Relaxed structures: P63/mmc CuS(0001) on Ibam SiSe2(100)

9 cells of CuS(0001) on 2 of SiSe2(100), with [2-1-10] along [01-1]; the film is strained by +3.9% and −1.2% in the plane and −0.6% along its normal. The learned potential PET-MAD placed the film on the substrate, for up to three pairs of terminations. DFT then relaxed up to 6 Å on each side of the interface, with the rest of the substrate held and the rest of the film rigid, and the same atoms of each slab alone.

The interface (54 Cu, 54 S, 48 Se and 24 Si atoms), relaxed in r2SCAN+rVV10:
180
Lattice="5.8508 9.6415 0 -5.8508 9.6415 0 0 0 48" pbc="T T F"
Se 0.01 3.614 7.107
Se -2.918 6.03 7.125
Se 2.932 6.03 7.125
Se 0.01 13.256 7.107
Si -1.452 4.814 8.379
Si 1.473 4.811 8.381
Si -1.452 14.456 8.379
Si 1.473 14.452 8.381
Se 0.011 6.028 9.639
Se -2.913 13.224 9.625
Se 2.938 13.224 9.625
Se 0.011 15.669 9.639
Se -0.002 1.191 10.177
Se -2.926 8.455 10.173
Se 2.924 8.455 10.173
Se -0.002 10.833 10.177
Si -4.389 9.642 11.46
Si -1.464 9.641 11.461
Si 1.462 9.642 11.46
Si 4.387 9.641 11.461
Se 0 8.445 12.737
Se -2.925 10.838 12.737
Se 2.925 10.838 12.737
Se 0 18.087 12.737
Se 0 3.625 13.176
Se -2.925 6.017 13.176
Se 2.925 6.017 13.176
Se 0 13.266 13.176
Si -1.463 4.821 14.458
Si 1.463 4.821 14.458
Si -1.463 14.462 14.458
Si 1.463 14.462 14.458
Se 0 6.017 15.741
Se -2.925 13.266 15.741
Se 2.925 13.266 15.741
Se 0 15.659 15.741
Se 0 1.196 16.179
Se -2.925 8.445 16.179
Se 2.925 8.445 16.179
Se 0 10.838 16.179
Si -4.388 9.642 17.462
Si -1.463 9.642 17.462
Si 1.463 9.642 17.462
Si 4.388 9.642 17.462
Se 0 8.445 18.745
Se -2.925 10.838 18.745
Se 2.925 10.838 18.745
Se 0 18.087 18.745
Se 0 3.625 19.183
Se -2.925 6.017 19.183
Se 2.925 6.017 19.183
Se 0 13.266 19.183
Si -1.464 4.818 20.468
Si 1.463 4.821 20.46
Si -1.463 14.463 20.46
Si 1.461 14.463 20.468
Se -2.925 13.274 21.745
Se 0 6.001 21.758
Se 2.922 13.285 21.77
Se -0.003 15.646 21.758
Se -2.949 8.604 22.077
Se -0.216 1.193 22.355
Se 2.903 8.15 22.449
Se 0.17 10.833 22.355
Si -4.406 9.715 23.435
Si -1.492 9.715 23.434
Si 1.428 9.425 23.655
Si 4.374 9.427 23.656
Se -2.949 11.05 24.604
Se -0.26 8.292 24.747
Se 0.21 17.935 24.749
Se 2.9 10.454 25.081
Cu -4.92 8.585 27.232
Cu -0.983 8.587 27.232
Cu -2.952 11.736 27.203
Cu 2.9 8.659 27.301
Cu 0.967 5.377 27.418
Cu -1.019 15.018 27.419
Cu -0.992 2.162 27.471
Cu -2.951 5.39 27.471
S 2.9 6.438 27.549
Cu 0.94 11.804 27.47
S 0.978 3.163 27.595
S -1.029 12.803 27.597
S -0.989 6.378 27.666
S -2.951 9.544 27.671
S 2.9 12.821 27.664
S 0.938 16.018 27.668
S 0.934 9.602 27.788
S 4.867 9.602 27.788
S 2.881 6.424 29.748
S 0.956 3.172 29.773
S -1.008 6.387 29.82
S -2.969 9.562 29.811
S -1.041 12.813 29.774
S 2.883 12.835 29.824
S 0.921 16.029 29.821
S 0.925 9.621 29.905
S 4.839 9.622 29.905
Cu -0.988 4.191 30.509
Cu -2.974 7.382 30.514
Cu 0.94 7.4 30.513
Cu -4.88 10.644 30.509
Cu -1.066 10.642 30.51
Cu 2.876 10.658 30.529
Cu 0.893 13.832 30.51
Cu -2.971 13.882 30.497
Cu -1.039 17.041 30.513
Cu -0.933 1.971 32.806
S -0.932 4.168 32.807
Cu -2.883 5.185 32.806
Cu 1.017 5.185 32.806
S -2.883 7.381 32.807
S 1.018 7.381 32.807
Cu -4.833 8.399 32.806
Cu -0.933 8.399 32.806
Cu 2.967 8.399 32.806
S -4.833 10.595 32.807
S -0.932 10.595 32.807
S 2.968 10.595 32.807
Cu -2.883 11.612 32.806
Cu 1.017 11.612 32.806
S -2.883 13.809 32.807
S 1.018 13.809 32.807
Cu -0.933 14.826 32.806
S -0.932 17.023 32.807
Cu -0.933 4.143 35.125
Cu -2.884 7.357 35.125
Cu 1.017 7.357 35.125
Cu -4.834 10.571 35.125
Cu -0.933 10.571 35.125
Cu 2.967 10.571 35.125
Cu -2.884 13.785 35.125
Cu 1.017 13.785 35.125
Cu -0.933 16.999 35.125
S 1.017 3.112 35.799
S -0.933 6.326 35.799
S 2.967 6.326 35.799
S -2.884 9.54 35.799
S 1.017 9.54 35.799
S 4.917 9.54 35.799
S -0.933 12.754 35.799
S 2.967 12.754 35.799
S 1.017 15.968 35.799
S 1.014 3.118 37.9
S -0.936 6.332 37.9
S 2.964 6.332 37.9
S -2.887 9.545 37.9
S 1.014 9.545 37.9
S 4.914 9.545 37.9
S -0.936 12.759 37.9
S 2.964 12.759 37.9
S 1.014 15.973 37.9
Cu -0.935 2.093 38.622
Cu -2.885 5.306 38.622
Cu 1.016 5.306 38.622
Cu -4.835 8.52 38.622
Cu -0.935 8.52 38.622
Cu 2.966 8.52 38.622
Cu -2.885 11.734 38.622
Cu 1.016 11.734 38.622
Cu -0.935 14.948 38.622
S -0.946 2.097 40.892
Cu -0.946 4.293 40.893
S -2.896 5.311 40.892
S 1.005 5.311 40.892
Cu -2.896 7.507 40.893
Cu 1.005 7.507 40.893
S -4.846 8.525 40.892
S -0.946 8.525 40.892
S 2.955 8.525 40.892
Cu -4.846 10.721 40.893
Cu -0.946 10.721 40.893
Cu 2.955 10.721 40.893
S -2.896 11.739 40.892
S 1.005 11.739 40.892
Cu -2.896 13.935 40.893
Cu 1.005 13.935 40.893
S -0.945 14.953 40.892
Cu -0.946 17.148 40.893

The strained slab of P63/mmc CuS(0001) alone (54 Cu and 54 S atoms), relaxed in r2SCAN+rVV10:
108
Lattice="5.8508 9.6415 0 -5.8508 9.6415 0 0 0 26.88" pbc="T T F"
Cu -1.025 2.142 6.72
Cu -2.975 5.356 6.72
Cu 0.925 5.355 6.72
Cu -4.926 8.57 6.721
Cu -1.026 8.57 6.72
Cu 2.875 8.569 6.72
Cu -2.974 11.784 6.72
Cu 0.926 11.783 6.72
Cu -1.025 14.998 6.72
S 0.927 3.147 6.898
S -1.023 6.362 6.898
S 2.877 6.362 6.898
S -2.975 9.575 6.899
S 0.926 9.575 6.899
S 4.826 9.575 6.899
S -1.023 12.79 6.899
S 2.877 12.79 6.899
S 0.927 16.003 6.899
S 0.897 3.175 9.07
S -1.053 6.389 9.07
S 2.847 6.389 9.07
S -3.004 9.604 9.07
S 0.897 9.603 9.07
S 4.797 9.603 9.071
S -1.052 12.817 9.07
S 2.848 12.817 9.07
S 0.897 16.031 9.071
Cu -1.061 4.201 9.771
Cu -3.011 7.415 9.772
Cu 0.889 7.413 9.771
Cu -4.965 10.628 9.772
Cu -1.063 10.628 9.772
Cu 2.837 10.629 9.772
Cu -3.012 13.841 9.772
Cu 0.889 13.842 9.771
Cu -1.063 17.054 9.771
Cu -0.894 1.899 12.055
S -0.894 4.096 12.056
Cu -2.845 5.113 12.055
Cu 1.056 5.113 12.055
S -2.844 7.309 12.056
S 1.056 7.309 12.056
Cu -4.795 8.327 12.055
Cu -0.894 8.327 12.055
Cu 3.006 8.327 12.055
S -4.794 10.523 12.056
S -0.894 10.523 12.056
S 3.007 10.523 12.056
Cu -2.845 11.54 12.055
Cu 1.056 11.541 12.055
S -2.844 13.737 12.056
S 1.056 13.737 12.056
Cu -0.894 14.754 12.055
S -0.894 16.951 12.056
Cu -0.895 4.071 14.373
Cu -2.845 7.285 14.373
Cu 1.055 7.285 14.373
Cu -4.795 10.499 14.373
Cu -0.895 10.499 14.373
Cu 3.006 10.499 14.373
Cu -2.845 13.713 14.373
Cu 1.055 13.713 14.373
Cu -0.895 16.927 14.373
S 1.055 3.04 15.047
S -0.895 6.254 15.047
S 3.006 6.254 15.047
S -2.845 9.468 15.047
S 1.055 9.468 15.047
S 4.956 9.468 15.047
S -0.895 12.682 15.047
S 3.006 12.682 15.047
S 1.055 15.896 15.047
S 1.052 3.046 17.148
S -0.898 6.26 17.148
S 3.003 6.26 17.148
S -2.848 9.473 17.148
S 1.052 9.473 17.148
S 4.953 9.473 17.148
S -0.898 12.687 17.148
S 3.003 12.687 17.148
S 1.053 15.901 17.148
Cu -0.896 2.021 17.87
Cu -2.846 5.235 17.87
Cu 1.054 5.235 17.87
Cu -4.797 8.448 17.87
Cu -0.896 8.448 17.87
Cu 3.005 8.448 17.87
Cu -2.846 11.662 17.87
Cu 1.054 11.662 17.87
Cu -0.896 14.876 17.87
S -0.907 2.025 20.14
Cu -0.907 4.221 20.141
S -2.857 5.239 20.14
S 1.043 5.239 20.14
Cu -2.857 7.435 20.141
Cu 1.043 7.435 20.141
S -4.807 8.453 20.14
S -0.907 8.453 20.14
S 2.994 8.453 20.14
Cu -4.808 10.649 20.141
Cu -0.907 10.649 20.141
Cu 2.993 10.649 20.141
S -2.857 11.667 20.14
S 1.043 11.667 20.14
Cu -2.857 13.863 20.141
Cu 1.043 13.863 20.141
S -0.907 14.881 20.14
Cu -0.907 17.076 20.141

The interface (54 Cu, 54 S, 48 Se and 24 Si atoms), relaxed in r2SCAN+rVV10:
180
Lattice="5.8508 9.6415 0 -5.8508 9.6415 0 0 0 48" pbc="T T F"
Se 0.01 3.614 6.91
Se -2.918 6.03 6.927
Se 2.932 6.03 6.927
Se 0.01 13.256 6.91
Si -1.452 4.814 8.181
Si 1.473 4.811 8.184
Si -1.452 14.456 8.181
Si 1.473 14.452 8.184
Se 0.011 6.028 9.441
Se -2.913 13.224 9.428
Se 2.938 13.224 9.428
Se 0.011 15.669 9.441
Se -0.002 1.191 9.979
Se -2.926 8.455 9.976
Se 2.924 8.455 9.976
Se -0.002 10.833 9.979
Si -4.389 9.642 11.262
Si -1.464 9.641 11.263
Si 1.462 9.642 11.262
Si 4.387 9.641 11.263
Se 0 8.445 12.539
Se -2.925 10.838 12.539
Se 2.925 10.838 12.539
Se 0 18.087 12.539
Se 0 3.625 12.978
Se -2.925 6.017 12.978
Se 2.925 6.017 12.978
Se 0 13.266 12.978
Si -1.463 4.821 14.261
Si 1.463 4.821 14.261
Si -1.463 14.462 14.261
Si 1.463 14.462 14.261
Se 0 6.017 15.543
Se -2.925 13.266 15.543
Se 2.925 13.266 15.543
Se 0 15.659 15.543
Se 0 1.196 15.982
Se -2.925 8.445 15.982
Se 2.925 8.445 15.982
Se 0 10.838 15.982
Si -4.388 9.642 17.265
Si -1.463 9.642 17.265
Si 1.463 9.642 17.265
Si 4.388 9.642 17.265
Se 0 8.445 18.547
Se -2.925 10.838 18.547
Se 2.925 10.838 18.547
Se 0 18.087 18.547
Se 0 3.625 18.986
Se -2.925 6.017 18.986
Se 2.925 6.017 18.986
Se 0 13.266 18.986
Si -1.461 4.824 20.269
Si 1.465 4.82 20.269
Si -1.46 14.463 20.265
Si 1.463 14.461 20.264
Se 0.002 15.652 21.548
Se 0.004 6.005 21.562
Se -2.921 13.278 21.558
Se 2.927 13.28 21.557
Se 0.064 1.175 21.954
Se 2.868 8.461 22.045
Se -2.771 8.431 22.083
Se 0.029 11.032 22.198
Si -4.347 9.6 23.241
Si 4.438 9.621 23.22
Si -1.414 9.726 23.394
Si 1.518 9.751 23.366
Se 0.031 17.944 24.392
Se 3.094 10.931 24.52
Se -3 10.893 24.566
Se 0.072 8.57 24.68
Cu -3.689 10.518 27.445
Cu 0.193 10.471 27.599
Cu 4.087 10.511 27.558
Cu 0.195 16.978 27.634
S -1.762 3.071 27.69
Cu 0.195 4.066 27.695
S -3.722 6.276 27.656
S 0.191 6.265 27.675
Cu -1.763 7.277 27.686
Cu 2.147 7.272 27.684
S -5.646 9.537 27.738
S 2.15 9.467 27.737
S -3.7 12.714 27.704
S 0.194 12.673 27.655
Cu -1.743 13.719 27.68
Cu 2.13 13.716 27.684
S -1.741 15.919 27.657
S -1.765 9.472 27.752
Cu -3.704 6.314 29.933
Cu 0.198 6.315 29.945
Cu 0.199 12.743 29.933
Cu -1.75 15.956 29.933
Cu -1.754 3.107 29.956
Cu -5.652 9.537 29.984
Cu -1.752 9.527 29.994
Cu 2.148 9.525 29.985
Cu -3.701 12.75 29.964
S 0.198 2.081 30.704
S -1.754 5.293 30.701
S 2.149 5.294 30.702
S -3.705 8.501 30.706
S 0.198 8.501 30.709
S 4.101 8.502 30.705
S -1.753 11.716 30.702
S 2.149 11.715 30.701
S 0.198 14.929 30.697
S 0.197 2.068 32.801
S -1.754 5.282 32.801
S 2.147 5.282 32.801
S -3.704 8.496 32.801
S 0.197 8.496 32.801
S 4.097 8.496 32.801
S -1.754 11.71 32.801
S 2.147 11.71 32.801
S 0.197 14.924 32.801
Cu 0.195 4.252 33.476
Cu -1.755 7.466 33.476
Cu 2.145 7.466 33.476
Cu -3.705 10.68 33.476
Cu 0.195 10.68 33.476
Cu 4.096 10.68 33.476
Cu -1.755 13.894 33.476
Cu 2.145 13.894 33.476
Cu 0.195 17.108 33.476
Cu -1.756 3.212 35.795
S 0.195 4.229 35.794
Cu -3.706 6.426 35.795
Cu 0.195 6.426 35.795
S -1.755 7.443 35.794
S 2.145 7.443 35.794
Cu -5.656 9.639 35.795
Cu -1.756 9.639 35.795
Cu 2.145 9.64 35.795
S -3.705 10.657 35.794
S 0.195 10.657 35.794
S 4.095 10.657 35.794
Cu -3.706 12.853 35.795
Cu 0.195 12.853 35.795
S -1.755 13.871 35.794
S 2.145 13.871 35.794
Cu -1.756 16.067 35.795
S 0.195 17.085 35.794
Cu 0.165 4.225 38.098
Cu -1.786 7.439 38.098
Cu 2.115 7.439 38.098
Cu -3.736 10.653 38.098
Cu 0.165 10.653 38.098
Cu 4.065 10.653 38.098
Cu -1.786 13.866 38.098
Cu 2.115 13.866 38.098
Cu 0.164 17.08 38.098
S 0.168 2.032 38.765
S -1.782 5.246 38.765
S 2.118 5.246 38.765
S -3.733 8.46 38.765
S 0.168 8.46 38.765
S 4.068 8.46 38.765
S -1.783 11.674 38.765
S 2.118 11.674 38.765
S 0.168 14.888 38.765
S 0.161 1.972 40.949
S -1.789 5.186 40.949
S 2.111 5.186 40.949
S -3.739 8.399 40.949
S 0.161 8.399 40.949
S 4.062 8.399 40.949
S -1.789 11.613 40.949
S 2.111 11.613 40.949
S 0.161 14.827 40.949
Cu -1.789 2.988 41.111
Cu -3.739 6.202 41.111
Cu 0.161 6.202 41.111
Cu -5.689 9.415 41.111
Cu -1.789 9.415 41.111
Cu 2.112 9.415 41.111
Cu -3.739 12.629 41.111
Cu 0.161 12.629 41.111
Cu -1.789 15.843 41.111

The strained slab of P63/mmc CuS(0001) alone (54 Cu and 54 S atoms), relaxed in r2SCAN+rVV10:
108
Lattice="5.8508 9.6415 0 -5.8508 9.6415 0 0 0 26.88" pbc="T T F"
S -1.751 3.066 6.713
S -3.702 6.279 6.713
S 0.199 6.279 6.713
S -5.652 9.493 6.713
S -1.751 9.493 6.713
S 2.149 9.493 6.713
S -3.702 12.707 6.713
S 0.199 12.707 6.713
S -1.752 15.921 6.713
Cu 0.199 4.081 6.751
Cu -1.752 7.295 6.751
Cu 2.149 7.295 6.751
Cu -3.702 10.508 6.752
Cu 0.199 10.509 6.751
Cu 4.099 10.508 6.751
Cu -1.752 13.722 6.751
Cu 2.149 13.722 6.751
Cu 0.199 16.936 6.751
Cu -1.749 3.108 8.981
Cu -3.7 6.322 8.981
Cu 0.201 6.322 8.981
Cu -5.65 9.536 8.981
Cu -1.75 9.536 8.981
Cu 2.151 9.536 8.981
Cu -3.7 12.75 8.981
Cu 0.201 12.75 8.981
Cu -1.749 15.964 8.981
S 0.2 2.083 9.735
S -1.75 5.296 9.735
S 2.151 5.296 9.735
S -3.7 8.51 9.735
S 0.2 8.51 9.735
S 4.101 8.51 9.735
S -1.75 11.724 9.735
S 2.151 11.724 9.735
S 0.2 14.938 9.735
S 0.201 2.08 11.832
S -1.75 5.294 11.832
S 2.151 5.294 11.832
S -3.7 8.507 11.832
S 0.201 8.507 11.832
S 4.101 8.507 11.832
S -1.75 11.721 11.832
S 2.151 11.721 11.832
S 0.201 14.935 11.832
Cu 0.199 4.264 12.507
Cu -1.751 7.478 12.507
Cu 2.149 7.478 12.507
Cu -3.701 10.691 12.507
Cu 0.199 10.691 12.507
Cu 4.1 10.691 12.507
Cu -1.751 13.905 12.507
Cu 2.149 13.905 12.507
Cu 0.199 17.119 12.507
Cu -1.752 3.223 14.826
S 0.199 4.241 14.825
Cu -3.702 6.437 14.826
Cu 0.199 6.437 14.826
S -1.751 7.455 14.825
S 2.149 7.455 14.825
Cu -5.652 9.651 14.826
Cu -1.752 9.651 14.826
Cu 2.149 9.651 14.826
S -3.701 10.669 14.825
S 0.199 10.669 14.825
S 4.099 10.669 14.825
Cu -3.702 12.865 14.826
Cu 0.199 12.865 14.826
S -1.751 13.882 14.825
S 2.149 13.882 14.825
Cu -1.752 16.079 14.826
S 0.199 17.096 14.825
Cu 0.168 4.237 17.129
Cu -1.782 7.45 17.129
Cu 2.119 7.45 17.129
Cu -3.732 10.664 17.129
Cu 0.168 10.664 17.129
Cu 4.069 10.664 17.129
Cu -1.782 13.878 17.129
Cu 2.119 13.878 17.129
Cu 0.168 17.092 17.129
S 0.172 2.044 17.796
S -1.778 5.258 17.796
S 2.122 5.258 17.796
S -3.729 8.472 17.796
S 0.172 8.472 17.796
S 4.072 8.472 17.796
S -1.778 11.685 17.796
S 2.122 11.685 17.796
S 0.172 14.899 17.796
S 0.165 1.983 19.98
S -1.785 5.197 19.98
S 2.115 5.197 19.98
S -3.735 8.411 19.98
S 0.165 8.411 19.98
S 4.066 8.411 19.98
S -1.785 11.625 19.98
S 2.115 11.625 19.98
S 0.165 14.839 19.98
Cu -1.785 2.999 20.142
Cu -3.735 6.213 20.142
Cu 0.165 6.213 20.142
Cu -5.685 9.427 20.142
Cu -1.785 9.427 20.142
Cu 2.116 9.427 20.142
Cu -3.735 12.641 20.142
Cu 0.165 12.641 20.142
Cu -1.785 15.855 20.142
